Relaxed structures from a DFT study of Hf(NMe2)4 adsorbed on TiN(111), with a full layer of NH in the places of the next N

They can include metastable forms and reference structures, such as a clean host or a free molecule. Learned potentials proposed many of the starting structures, and made any amorphous part.

A slab (C8H43HfN80O19Ti76), relaxed in r2SCAN+rVV10 with the first 76 atoms held:
227
Lattice="13.0203 0 0 -6.5102 11.2759 0 0 0 34" pbc="T T F"
O 1.713 0.198 5
O 6.853 0.791 5
O 11.992 1.385 5
O 4.112 1.978 5
O 9.251 2.572 5
O 1.371 3.165 5
O 6.51 3.759 5
O -1.371 4.352 5
O 3.769 4.946 5
O 8.909 5.539 5
O 1.028 6.133 5
O 6.168 6.726 5
O -1.713 7.319 5
O 3.426 7.913 5
O -4.454 8.506 5
O 0.685 9.1 5
O 5.825 9.693 5
O -2.056 10.287 5
O 3.084 10.88 5
Ti 3.426 0.396 5.95
Ti 8.566 0.989 5.95
Ti 0.685 1.583 5.95
Ti 5.825 2.176 5.95
Ti 10.964 2.769 5.95
Ti 3.084 3.363 5.95
Ti 8.223 3.957 5.95
Ti 0.343 4.55 5.95
Ti 5.482 5.143 5.95
Ti -2.398 5.737 5.95
Ti 2.741 6.33 5.95
Ti 7.881 6.924 5.95
Ti 0 7.517 5.95
Ti 5.14 8.111 5.95
Ti -2.741 8.704 5.95
Ti 2.398 9.298 5.95
Ti -5.482 9.891 5.95
Ti -0.343 10.485 5.95
Ti 4.797 11.078 5.95
N 0 0 7.17
N 5.14 0.594 7.17
N 10.279 1.187 7.17
N 2.398 1.78 7.17
N 7.538 2.374 7.17
N -0.343 2.967 7.17
N 4.797 3.561 7.17
N 9.937 4.154 7.17
N 2.056 4.748 7.17
N 7.195 5.341 7.17
N -0.685 5.935 7.17
N 4.454 6.528 7.17
N -3.426 7.122 7.17
N 1.713 7.715 7.17
N 6.853 8.309 7.17
N -1.028 8.902 7.17
N 4.112 9.495 7.17
N -3.769 10.089 7.17
N 1.371 10.682 7.17
Ti 1.713 0.198 8.389
Ti 6.853 0.791 8.389
Ti 11.992 1.385 8.389
Ti 4.112 1.978 8.389
Ti 9.251 2.572 8.389
Ti 1.371 3.165 8.389
Ti 6.51 3.759 8.389
Ti -1.371 4.352 8.389
Ti 3.769 4.946 8.389
Ti 8.909 5.539 8.389
Ti 1.028 6.133 8.389
Ti 6.168 6.726 8.389
Ti -1.713 7.319 8.389
Ti 3.426 7.913 8.389
Ti -4.454 8.506 8.389
Ti 0.685 9.1 8.389
Ti 5.825 9.693 8.389
Ti -2.056 10.287 8.389
Ti 3.084 10.88 8.389
N 3.427 0.396 9.61
N 8.568 0.99 9.608
N 0.686 1.582 9.61
N 5.825 2.177 9.609
N 10.965 2.769 9.61
N 3.085 3.363 9.61
N 8.224 3.957 9.61
N 0.343 4.55 9.61
N 5.482 5.144 9.61
N -2.398 5.737 9.61
N 2.742 6.331 9.61
N 7.882 6.923 9.609
N 0 7.518 9.61
N 5.14 8.111 9.609
N -2.74 8.704 9.61
N 2.399 9.297 9.61
N -5.481 9.892 9.609
N -0.343 10.483 9.608
N 4.798 11.079 9.61
Ti 0.001 -0.001 10.835
Ti 5.143 0.593 10.828
Ti 10.283 1.187 10.834
Ti 2.401 1.781 10.832
Ti 7.539 2.374 10.828
Ti -0.342 2.965 10.832
Ti 4.797 3.563 10.835
Ti 9.938 4.154 10.831
Ti 2.06 4.748 10.831
Ti 7.198 5.341 10.83
Ti -0.685 5.937 10.832
Ti 4.457 6.529 10.834
Ti -3.425 7.123 10.835
Ti 1.715 7.716 10.831
Ti 6.855 8.309 10.828
Ti -1.026 8.9 10.835
Ti 4.113 9.495 10.83
Ti -3.767 10.09 10.83
Ti 1.372 10.684 10.827
N 6.853 0.792 12.044
N 9.253 2.574 12.05
N 1.374 3.164 12.05
N 6.512 3.76 12.049
N -1.373 4.35 12.049
N 1.028 6.136 12.048
N 6.169 6.725 12.049
N 3.426 7.914 12.05
N -4.453 8.507 12.049
N 5.824 9.693 12.049
N -2.057 10.287 12.049
N 3.085 10.878 12.049
N 1.715 0.199 12.05
N 11.993 1.385 12.056
N 4.11 1.979 12.05
N 3.769 4.945 12.055
N 8.91 5.537 12.051
N -1.712 7.319 12.056
N 0.687 9.097 12.05
Ti 3.428 0.396 13.284
Ti 8.563 0.99 13.27
Ti 0.684 1.582 13.287
Ti 5.827 2.174 13.272
Ti 10.97 2.77 13.294
Ti 3.081 3.368 13.297
Ti 8.224 3.957 13.286
Ti 0.344 4.549 13.268
Ti 5.481 5.145 13.287
Ti -2.396 5.738 13.286
Ti 2.743 6.329 13.282
Ti 7.876 6.923 13.277
Ti 0 7.512 13.299
Ti 5.143 8.117 13.276
Ti -2.738 8.703 13.287
Ti 2.399 9.298 13.285
Ti -5.476 9.886 13.275
Ti -0.34 10.489 13.27
Ti 4.799 11.08 13.288
N 10.272 1.184 14.347
N 4.803 3.556 14.349
N -1.025 8.91 14.348
N 5.142 0.594 14.351
N 2.399 1.78 14.36
N 7.538 2.372 14.352
N -0.34 2.972 14.354
N 9.938 4.154 14.361
N 2.05 4.749 14.351
N 7.196 5.341 14.358
N -0.681 5.928 14.352
N 4.456 6.532 14.353
N -3.429 7.121 14.354
N 1.715 7.714 14.361
N 6.854 8.309 14.353
N 4.113 9.496 14.358
N -3.768 10.088 14.358
N 1.37 10.684 14.351
N -6.507 11.272 14.353
H 5.154 0.593 15.366
H 10.208 1.171 15.357
H 2.401 1.776 15.375
H 7.537 2.363 15.366
H -0.266 2.996 15.368
H 4.844 3.521 15.361
H 9.952 4.154 15.375
H 1.98 4.819 15.363
H 7.197 5.342 15.373
H -0.691 5.831 15.364
H 4.476 6.582 15.366
H -3.481 7.117 15.367
H 1.732 7.694 15.376
H 6.856 8.306 15.368
H -0.995 8.971 15.358
H 4.117 9.492 15.373
H -3.764 10.083 15.372
H 1.369 10.688 15.366
H -6.468 11.211 15.365
H 11.883 1.242 16.559
H 3.883 4.939 16.631
H -1.691 7.468 16.569
H 3.087 3.413 16.983
H -0.008 7.503 17.087
H 1.277 1.087 17.2
H 10.923 2.584 17.172
H -3.123 5.512 17.242
C 11.706 1.871 17.442
C 3.349 4.383 17.414
C -1.02 7.246 17.41
H 2.887 7.06 17.52
N -0.108 2.561 17.842
N 2.166 5.093 17.845
N -1.1 5.853 17.787
C 0.971 1.629 18.108
C -2.459 5.469 18.12
H 11.324 1.224 18.247
H 4.054 4.218 18.245
H -1.301 7.91 18.245
C 2.502 6.418 18.329
Hf 0.286 4.484 18.361
H 1.859 2.15 18.491
H -2.494 4.443 18.508
H 1.621 6.923 18.746
H 0.687 0.879 18.862
H -2.888 6.12 18.896
H 3.264 6.387 19.123
N 0.146 4.556 20.401
H -0.311 6.607 20.44
H 0.542 2.522 20.75
C -0.11 5.781 21.127
C 0.363 3.447 21.303
H -0.985 5.683 21.788
H 0.742 6.072 21.763
H -0.509 3.278 21.954
H 1.228 3.615 21.963

A slab (C8H43HfN80O19Ti76), relaxed in r2SCAN+rVV10 with the first 76 atoms held:
227
Lattice="13.0203 0 0 -6.5102 11.2759 0 0 0 34" pbc="T T F"
O 1.713 0.198 5
O 6.853 0.791 5
O 11.992 1.385 5
O 4.112 1.978 5
O 9.251 2.572 5
O 1.371 3.165 5
O 6.51 3.759 5
O -1.371 4.352 5
O 3.769 4.946 5
O 8.909 5.539 5
O 1.028 6.133 5
O 6.168 6.726 5
O -1.713 7.319 5
O 3.426 7.913 5
O -4.454 8.506 5
O 0.685 9.1 5
O 5.825 9.693 5
O -2.056 10.287 5
O 3.084 10.88 5
Ti 3.426 0.396 5.95
Ti 8.566 0.989 5.95
Ti 0.685 1.583 5.95
Ti 5.825 2.176 5.95
Ti 10.964 2.769 5.95
Ti 3.084 3.363 5.95
Ti 8.223 3.957 5.95
Ti 0.343 4.55 5.95
Ti 5.482 5.143 5.95
Ti -2.398 5.737 5.95
Ti 2.741 6.33 5.95
Ti 7.881 6.924 5.95
Ti 0 7.517 5.95
Ti 5.14 8.111 5.95
Ti -2.741 8.704 5.95
Ti 2.398 9.298 5.95
Ti -5.482 9.891 5.95
Ti -0.343 10.485 5.95
Ti 4.797 11.078 5.95
N 0 0 7.17
N 5.14 0.594 7.17
N 10.279 1.187 7.17
N 2.398 1.78 7.17
N 7.538 2.374 7.17
N -0.343 2.967 7.17
N 4.797 3.561 7.17
N 9.937 4.154 7.17
N 2.056 4.748 7.17
N 7.195 5.341 7.17
N -0.685 5.935 7.17
N 4.454 6.528 7.17
N -3.426 7.122 7.17
N 1.713 7.715 7.17
N 6.853 8.309 7.17
N -1.028 8.902 7.17
N 4.112 9.495 7.17
N -3.769 10.089 7.17
N 1.371 10.682 7.17
Ti 1.713 0.198 8.389
Ti 6.853 0.791 8.389
Ti 11.992 1.385 8.389
Ti 4.112 1.978 8.389
Ti 9.251 2.572 8.389
Ti 1.371 3.165 8.389
Ti 6.51 3.759 8.389
Ti -1.371 4.352 8.389
Ti 3.769 4.946 8.389
Ti 8.909 5.539 8.389
Ti 1.028 6.133 8.389
Ti 6.168 6.726 8.389
Ti -1.713 7.319 8.389
Ti 3.426 7.913 8.389
Ti -4.454 8.506 8.389
Ti 0.685 9.1 8.389
Ti 5.825 9.693 8.389
Ti -2.056 10.287 8.389
Ti 3.084 10.88 8.389
N 3.427 0.396 9.61
N 8.567 0.989 9.61
N 0.686 1.583 9.609
N 5.826 2.176 9.609
N 10.965 2.769 9.61
N 3.084 3.363 9.61
N 8.225 3.956 9.609
N 0.344 4.55 9.61
N 5.482 5.143 9.609
N -2.398 5.737 9.609
N 2.741 6.33 9.61
N 7.881 6.925 9.609
N 0 7.518 9.61
N 5.139 8.111 9.609
N -2.74 8.705 9.61
N 2.399 9.298 9.611
N -5.481 9.892 9.61
N -0.342 10.485 9.61
N 4.797 11.078 9.61
Ti 0.002 0.001 10.831
Ti 5.141 0.594 10.833
Ti 10.281 1.188 10.832
Ti 2.4 1.781 10.832
Ti 7.54 2.373 10.834
Ti -0.341 2.967 10.831
Ti 4.798 3.559 10.83
Ti 9.94 4.154 10.829
Ti 2.058 4.747 10.831
Ti 7.197 5.341 10.825
Ti -0.684 5.934 10.832
Ti 4.454 6.528 10.834
Ti -3.424 7.123 10.833
Ti 1.716 7.714 10.832
Ti 6.854 8.31 10.829
Ti -1.028 8.902 10.832
Ti 4.113 9.496 10.834
Ti -3.768 10.089 10.832
Ti 1.373 10.685 10.832
N 6.51 3.759 12.046
N -1.37 4.351 12.049
N 8.909 5.537 12.045
N 6.168 6.726 12.045
N 0.686 9.1 12.047
N 5.826 9.693 12.049
N 1.714 0.199 12.05
N 6.856 0.79 12.053
N 11.994 1.384 12.05
N 4.112 1.978 12.05
N 9.252 2.569 12.052
N 1.371 3.164 12.05
N 3.767 4.946 12.051
N 1.03 6.132 12.051
N -1.713 7.321 12.053
N 3.425 7.911 12.054
N -4.452 8.508 12.051
N -2.056 10.286 12.052
N 3.083 10.881 12.053
Ti 3.427 0.397 13.282
Ti 8.567 0.987 13.298
Ti 0.686 1.582 13.285
Ti 5.826 2.175 13.28
Ti 10.965 2.772 13.279
Ti 3.086 3.363 13.28
Ti 8.227 3.96 13.276
Ti 0.343 4.549 13.28
Ti 5.485 5.139 13.276
Ti -2.396 5.737 13.279
Ti 2.739 6.333 13.298
Ti 7.876 6.924 13.274
Ti -0.005 7.52 13.281
Ti 5.139 8.111 13.28
Ti -2.738 8.705 13.297
Ti 2.399 9.292 13.286
Ti -5.483 9.89 13.279
Ti -0.339 10.487 13.281
Ti 4.799 11.078 13.28
N 7.537 2.38 14.348
N 4.462 6.526 14.347
N -3.433 7.114 14.343
N 0 -0.001 14.357
N 5.14 0.594 14.354
N 10.282 1.187 14.358
N 2.399 1.78 14.357
N -0.342 2.967 14.356
N 4.8 3.561 14.354
N 9.937 4.156 14.353
N 2.055 4.746 14.358
N 7.196 5.341 14.351
N -0.685 5.934 14.353
N 1.708 7.717 14.356
N 6.852 8.306 14.353
N -1.024 8.903 14.354
N 4.114 9.495 14.354
N -3.769 10.09 14.358
N 1.37 10.677 14.359
H 5.147 0.581 15.369
H 10.341 1.193 15.371
H 2.404 1.782 15.371
H 7.514 2.424 15.36
H -0.34 2.967 15.371
H 4.799 3.561 15.368
H 9.941 4.151 15.368
H 2.037 4.699 15.371
H 7.199 5.34 15.366
H -0.661 5.935 15.367
H 4.513 6.521 15.358
H -3.459 7.054 15.354
H 1.612 7.709 15.368
H 6.858 8.304 15.367
H -0.979 8.974 15.368
H 4.117 9.499 15.368
H -3.798 10.13 15.371
H 1.401 10.618 15.373
H -6.503 11.272 15.371
H 8.583 1.147 16.642
H 2.88 6.25 16.649
H -2.921 8.556 16.605
H -1.769 7.298 17.037
H 3.395 7.891 17.016
H 6.921 0.906 17.174
H 3.814 10.757 17.316
H -2.426 10.927 17.265
H 0.636 5.485 17.396
C 2.874 7.023 17.43
C -2.264 8.198 17.408
C 7.964 0.831 17.493
N 1.522 7.365 17.811
N -1.294 9.204 17.772
N 1.772 10.755 17.895
C -1.935 10.456 18.131
C 0.789 6.186 18.233
C 3.181 10.608 18.206
H 8.13 1.546 18.313
H 3.457 6.639 18.283
H -2.905 7.92 18.262
Hf 0.65 9.129 18.36
H -1.204 11.175 18.523
H -0.206 6.452 18.612
H 3.398 9.605 18.597
H -2.695 10.315 18.914
H 10.018 0.054 18.97
H 1.308 5.641 19.036
H -1.243 7.921 20.356
N 0.482 9.123 20.4
H 2.134 10.345 20.832
C -0.552 8.369 21.076
C 1.368 9.761 21.346
H -0.137 7.556 21.693
H -1.147 9.01 21.744
H 1.88 9.029 21.991
H 0.822 10.447 22.012

A slab (C8H43HfN80O19Ti76), relaxed in r2SCAN+rVV10 with the first 76 atoms held:
227
Lattice="13.0203 0 0 -6.5102 11.2759 0 0 0 34" pbc="T T F"
O 1.713 0.198 5
O 6.853 0.791 5
O 11.992 1.385 5
O 4.112 1.978 5
O 9.251 2.572 5
O 1.371 3.165 5
O 6.51 3.759 5
O -1.371 4.352 5
O 3.769 4.946 5
O 8.909 5.539 5
O 1.028 6.133 5
O 6.168 6.726 5
O -1.713 7.319 5
O 3.426 7.913 5
O -4.454 8.506 5
O 0.685 9.1 5
O 5.825 9.693 5
O -2.056 10.287 5
O 3.084 10.88 5
Ti 3.426 0.396 5.95
Ti 8.566 0.989 5.95
Ti 0.685 1.583 5.95
Ti 5.825 2.176 5.95
Ti 10.964 2.769 5.95
Ti 3.084 3.363 5.95
Ti 8.223 3.957 5.95
Ti 0.343 4.55 5.95
Ti 5.482 5.143 5.95
Ti -2.398 5.737 5.95
Ti 2.741 6.33 5.95
Ti 7.881 6.924 5.95
Ti 0 7.517 5.95
Ti 5.14 8.111 5.95
Ti -2.741 8.704 5.95
Ti 2.398 9.298 5.95
Ti -5.482 9.891 5.95
Ti -0.343 10.485 5.95
Ti 4.797 11.078 5.95
N 0 0 7.17
N 5.14 0.594 7.17
N 10.279 1.187 7.17
N 2.398 1.78 7.17
N 7.538 2.374 7.17
N -0.343 2.967 7.17
N 4.797 3.561 7.17
N 9.937 4.154 7.17
N 2.056 4.748 7.17
N 7.195 5.341 7.17
N -0.685 5.935 7.17
N 4.454 6.528 7.17
N -3.426 7.122 7.17
N 1.713 7.715 7.17
N 6.853 8.309 7.17
N -1.028 8.902 7.17
N 4.112 9.495 7.17
N -3.769 10.089 7.17
N 1.371 10.682 7.17
Ti 1.713 0.198 8.389
Ti 6.853 0.791 8.389
Ti 11.992 1.385 8.389
Ti 4.112 1.978 8.389
Ti 9.251 2.572 8.389
Ti 1.371 3.165 8.389
Ti 6.51 3.759 8.389
Ti -1.371 4.352 8.389
Ti 3.769 4.946 8.389
Ti 8.909 5.539 8.389
Ti 1.028 6.133 8.389
Ti 6.168 6.726 8.389
Ti -1.713 7.319 8.389
Ti 3.426 7.913 8.389
Ti -4.454 8.506 8.389
Ti 0.685 9.1 8.389
Ti 5.825 9.693 8.389
Ti -2.056 10.287 8.389
Ti 3.084 10.88 8.389
N 3.428 0.395 9.609
N 8.567 0.989 9.609
N 0.686 1.584 9.61
N 5.826 2.176 9.609
N 10.966 2.77 9.61
N 3.084 3.364 9.61
N 8.224 3.957 9.609
N 0.344 4.551 9.611
N 5.483 5.144 9.609
N -2.397 5.737 9.61
N 2.741 6.33 9.61
N 7.881 6.924 9.609
N 0 7.518 9.611
N 5.14 8.11 9.609
N -2.74 8.704 9.61
N 2.398 9.298 9.609
N -5.481 9.89 9.608
N -0.342 10.485 9.61
N 4.798 11.078 9.609
Ti 0.002 0 10.828
Ti 5.142 0.595 10.832
Ti 10.282 1.187 10.829
Ti 2.402 1.779 10.827
Ti 7.54 2.375 10.83
Ti -0.341 2.97 10.835
Ti 4.799 3.562 10.831
Ti 9.94 4.153 10.832
Ti 2.057 4.747 10.834
Ti 7.197 5.341 10.831
Ti -0.682 5.933 10.835
Ti 4.455 6.528 10.83
Ti -3.427 7.123 10.829
Ti 1.715 7.715 10.834
Ti 6.856 8.308 10.833
Ti -1.026 8.904 10.832
Ti 4.114 9.496 10.827
Ti -3.768 10.09 10.834
Ti 1.371 10.682 10.834
N 1.714 0.198 12.048
N 11.992 1.384 12.049
N 4.112 1.978 12.048
N 9.254 2.572 12.049
N 6.511 3.759 12.049
N 8.908 5.541 12.049
N -1.714 7.322 12.047
N 3.427 7.912 12.049
N 5.825 9.695 12.047
N 3.087 10.881 12.047
N 6.853 0.79 12.052
N 1.371 3.168 12.051
N -1.367 4.351 12.056
N 3.77 4.946 12.05
N 1.027 6.131 12.057
N 6.168 6.724 12.05
N -4.453 8.504 12.053
N 0.683 9.101 12.053
N -2.053 10.286 12.052
Ti 3.429 0.395 13.278
Ti 8.569 0.994 13.278
Ti 0.692 1.578 13.271
Ti 5.829 2.177 13.278
Ti 10.967 2.772 13.288
Ti 3.087 3.359 13.277
Ti 8.223 3.958 13.277
Ti 0.339 4.557 13.308
Ti 5.482 5.144 13.284
Ti -2.397 5.735 13.274
Ti 2.74 6.328 13.286
Ti 7.882 6.925 13.291
Ti 0.002 7.524 13.285
Ti 5.135 8.11 13.274
Ti -2.743 8.7 13.286
Ti 2.402 9.3 13.277
Ti -5.482 9.89 13.281
Ti -0.342 10.482 13.297
Ti 4.8 11.079 13.283
N 9.933 4.155 14.349
N 6.847 8.312 14.345
N 1.379 10.686 14.348
N 0.002 0 14.354
N 5.139 0.595 14.355
N 10.281 1.187 14.356
N 2.401 1.778 14.354
N 7.54 2.375 14.352
N -0.338 2.961 14.354
N 4.798 3.559 14.354
N 2.06 4.744 14.358
N 7.197 5.341 14.357
N -0.688 5.942 14.356
N 4.455 6.528 14.355
N -3.421 7.118 14.359
N 1.717 7.718 14.353
N -1.029 8.898 14.359
N 4.113 9.496 14.354
N -3.769 10.089 14.352
H 5.118 0.649 15.367
H 10.282 1.186 15.371
H 2.4 1.777 15.369
H 7.545 2.374 15.367
H -0.293 2.88 15.363
H 4.803 3.557 15.368
H 9.918 4.168 15.363
H 2.102 4.704 15.371
H 7.201 5.31 15.372
H -0.758 6.055 15.364
H 4.461 6.53 15.37
H -3.404 7.056 15.372
H 1.722 7.722 15.368
H 6.807 8.329 15.357
H -1.103 8.884 15.373
H 4.119 9.49 15.368
H -3.759 10.107 15.366
H 1.439 10.686 15.359
H -6.499 11.274 15.368
H -1.087 4.309 16.522
H -0.218 10.625 16.588
H 0.993 5.889 16.759
H -4.458 8.513 16.829
H 7.576 7.056 16.86
H -2.645 10.991 17.096
H 0.601 9.235 17.294
C -1.35 4.657 17.529
C 8.113 7.775 17.499
C -0.138 10.015 17.498
H -2.44 4.627 17.613
N -0.865 5.998 17.782
C 0.583 6.073 17.764
N -1.414 9.435 17.855
C -2.426 10.46 18.036
H 0.924 7.066 18.078
H 7.359 8.287 18.121
H -0.932 3.937 18.252
N -3.902 7.113 18.297
H 0.254 10.659 18.3
H -3.369 10.024 18.39
H 1.034 5.342 18.453
H 8.057 5.298 18.53
Hf -1.926 7.572 18.503
H -2.117 11.214 18.777
C 8.536 6.085 19.135
H 9.299 5.605 19.757
H 7.77 6.491 19.813
N -1.484 7.52 20.495
H -1.177 5.445 20.57
H -1.683 9.592 20.783
C -1.206 6.31 21.237
C -1.478 8.683 21.355
H -0.235 6.364 21.752
H -0.504 8.817 21.851
H -1.968 6.117 22.008
H -2.236 8.609 22.15

A slab (C8H43HfN80O19Ti76), relaxed in r2SCAN+rVV10 with the first 76 atoms held:
227
Lattice="13.0203 0 0 -6.5102 11.2759 0 0 0 34" pbc="T T F"
O 1.713 0.198 5
O 6.853 0.791 5
O 11.992 1.385 5
O 4.112 1.978 5
O 9.251 2.572 5
O 1.371 3.165 5
O 6.51 3.759 5
O -1.371 4.352 5
O 3.769 4.946 5
O 8.909 5.539 5
O 1.028 6.133 5
O 6.168 6.726 5
O -1.713 7.319 5
O 3.426 7.913 5
O -4.454 8.506 5
O 0.685 9.1 5
O 5.825 9.693 5
O -2.056 10.287 5
O 3.084 10.88 5
Ti 3.426 0.396 5.95
Ti 8.566 0.989 5.95
Ti 0.685 1.583 5.95
Ti 5.825 2.176 5.95
Ti 10.964 2.769 5.95
Ti 3.084 3.363 5.95
Ti 8.223 3.957 5.95
Ti 0.343 4.55 5.95
Ti 5.482 5.143 5.95
Ti -2.398 5.737 5.95
Ti 2.741 6.33 5.95
Ti 7.881 6.924 5.95
Ti 0 7.517 5.95
Ti 5.14 8.111 5.95
Ti -2.741 8.704 5.95
Ti 2.398 9.298 5.95
Ti -5.482 9.891 5.95
Ti -0.343 10.485 5.95
Ti 4.797 11.078 5.95
N 0 0 7.17
N 5.14 0.594 7.17
N 10.279 1.187 7.17
N 2.398 1.78 7.17
N 7.538 2.374 7.17
N -0.343 2.967 7.17
N 4.797 3.561 7.17
N 9.937 4.154 7.17
N 2.056 4.748 7.17
N 7.195 5.341 7.17
N -0.685 5.935 7.17
N 4.454 6.528 7.17
N -3.426 7.122 7.17
N 1.713 7.715 7.17
N 6.853 8.309 7.17
N -1.028 8.902 7.17
N 4.112 9.495 7.17
N -3.769 10.089 7.17
N 1.371 10.682 7.17
Ti 1.713 0.198 8.389
Ti 6.853 0.791 8.389
Ti 11.992 1.385 8.389
Ti 4.112 1.978 8.389
Ti 9.251 2.572 8.389
Ti 1.371 3.165 8.389
Ti 6.51 3.759 8.389
Ti -1.371 4.352 8.389
Ti 3.769 4.946 8.389
Ti 8.909 5.539 8.389
Ti 1.028 6.133 8.389
Ti 6.168 6.726 8.389
Ti -1.713 7.319 8.389
Ti 3.426 7.913 8.389
Ti -4.454 8.506 8.389
Ti 0.685 9.1 8.389
Ti 5.825 9.693 8.389
Ti -2.056 10.287 8.389
Ti 3.084 10.88 8.389
N 3.427 0.396 9.609
N 8.567 0.991 9.609
N 0.686 1.583 9.61
N 5.826 2.177 9.609
N 10.965 2.77 9.61
N 3.084 3.363 9.609
N 8.224 3.957 9.61
N 0.343 4.551 9.61
N 5.483 5.144 9.609
N -2.397 5.737 9.611
N 2.741 6.331 9.61
N 7.882 6.923 9.609
N 0 7.517 9.611
N 5.14 8.111 9.609
N -2.739 8.704 9.61
N 2.398 9.297 9.609
N -5.481 9.892 9.609
N -0.342 10.484 9.61
N 4.798 11.079 9.608
Ti 0.003 0.002 10.833
Ti 5.141 0.594 10.831
Ti 10.282 1.186 10.834
Ti 2.401 1.781 10.831
Ti 7.538 2.374 10.832
Ti -0.34 2.965 10.829
Ti 4.798 3.561 10.83
Ti 9.937 4.153 10.832
Ti 2.059 4.75 10.833
Ti 7.199 5.34 10.833
Ti -0.683 5.937 10.836
Ti 4.457 6.53 10.829
Ti -3.424 7.123 10.834
Ti 1.714 7.715 10.834
Ti 6.854 8.309 10.827
Ti -1.025 8.903 10.834
Ti 4.114 9.496 10.827
Ti -3.766 10.088 10.831
Ti 1.373 10.685 10.826
N 6.854 0.791 12.048
N 4.112 1.978 12.049
N 1.371 3.163 12.049
N -1.371 4.351 12.047
N 3.769 4.947 12.049
N 6.167 6.728 12.047
N 3.428 7.913 12.048
N -4.452 8.507 12.049
N 5.825 9.692 12.047
N 3.085 10.881 12.047
N 1.715 0.199 12.051
N 11.995 1.386 12.053
N 9.252 2.574 12.052
N 6.512 3.759 12.052
N 8.91 5.536 12.053
N 1.028 6.136 12.056
N -1.71 7.32 12.057
N 0.684 9.098 12.05
N -2.055 10.287 12.051
Ti 3.428 0.395 13.284
Ti 8.567 0.992 13.278
Ti 0.686 1.583 13.291
Ti 5.824 2.179 13.278
Ti 10.972 2.769 13.286
Ti 3.085 3.361 13.278
Ti 8.227 3.958 13.297
Ti 0.346 4.552 13.275
Ti 5.478 5.144 13.278
Ti -2.403 5.735 13.286
Ti 2.74 6.331 13.287
Ti 7.879 6.926 13.276
Ti -0.001 7.511 13.307
Ti 5.139 8.113 13.283
Ti -2.736 8.704 13.287
Ti 2.401 9.306 13.268
Ti -5.477 9.887 13.274
Ti -0.339 10.489 13.278
Ti 4.8 11.079 13.28
N 7.19 5.346 14.348
N 6.511 11.268 14.344
N 5.142 0.595 14.354
N 10.281 1.186 14.352
N 2.4 1.781 14.358
N 7.539 2.372 14.356
N -0.341 2.973 14.359
N 4.796 3.561 14.353
N 9.942 4.154 14.36
N 2.058 4.744 14.35
N -0.689 5.928 14.357
N 4.454 6.529 14.356
N -3.429 7.122 14.354
N 1.72 7.723 14.352
N 6.854 8.308 14.353
N -1.025 8.907 14.359
N 4.112 9.497 14.353
N -3.768 10.088 14.355
N 1.373 10.684 14.353
H 5.145 0.595 15.368
H 10.261 1.182 15.366
H 2.428 1.796 15.372
H 7.508 2.32 15.368
H -0.289 3.015 15.373
H 4.799 3.561 15.367
H 9.991 4.09 15.373
H 2.054 4.725 15.364
H 7.162 5.39 15.36
H -0.751 5.812 15.365
H 4.458 6.526 15.371
H -3.438 7.118 15.368
H 1.786 7.805 15.36
H 6.858 8.311 15.368
H -1.002 8.957 15.372
H 4.112 9.499 15.368
H -3.77 10.088 15.37
H 1.378 10.68 15.368
H 6.517 11.217 15.355
H 0.866 6.524 16.508
H 8.041 3.988 16.599
H 0.722 1.255 16.828
H -1.57 7.465 16.785
H 11.986 1.359 16.855
H 8.96 1.721 17.151
H 8.842 5.413 17.253
C -0.147 1.382 17.492
C 8.54 4.39 17.491
C 0.721 6.107 17.512
H 1.316 5.192 17.577
N -0.673 5.818 17.778
C -1.495 7.011 17.785
N 9.685 3.587 17.86
C 9.311 2.202 18.078
H -2.514 6.778 18.115
H -0.177 0.506 18.162
N -0.064 2.623 18.226
H 1.126 6.83 18.239
H 7.796 4.43 18.302
H 10.163 1.615 18.444
H 2.048 2.668 18.367
Hf -1.461 4.087 18.483
H -1.098 7.772 18.474
H 8.505 2.109 18.822
C 1.153 2.692 19.009
H 1.193 3.617 19.594
H 1.233 1.854 19.719
N -1.603 4.462 20.485
H 0.003 5.813 20.544
H 9.768 3.197 20.795
C -0.702 5.322 21.22
C 10.447 3.84 21.36
H -1.246 6.111 21.762
H 9.833 4.589 21.884
H -0.118 4.763 21.969
H 10.929 3.22 22.133
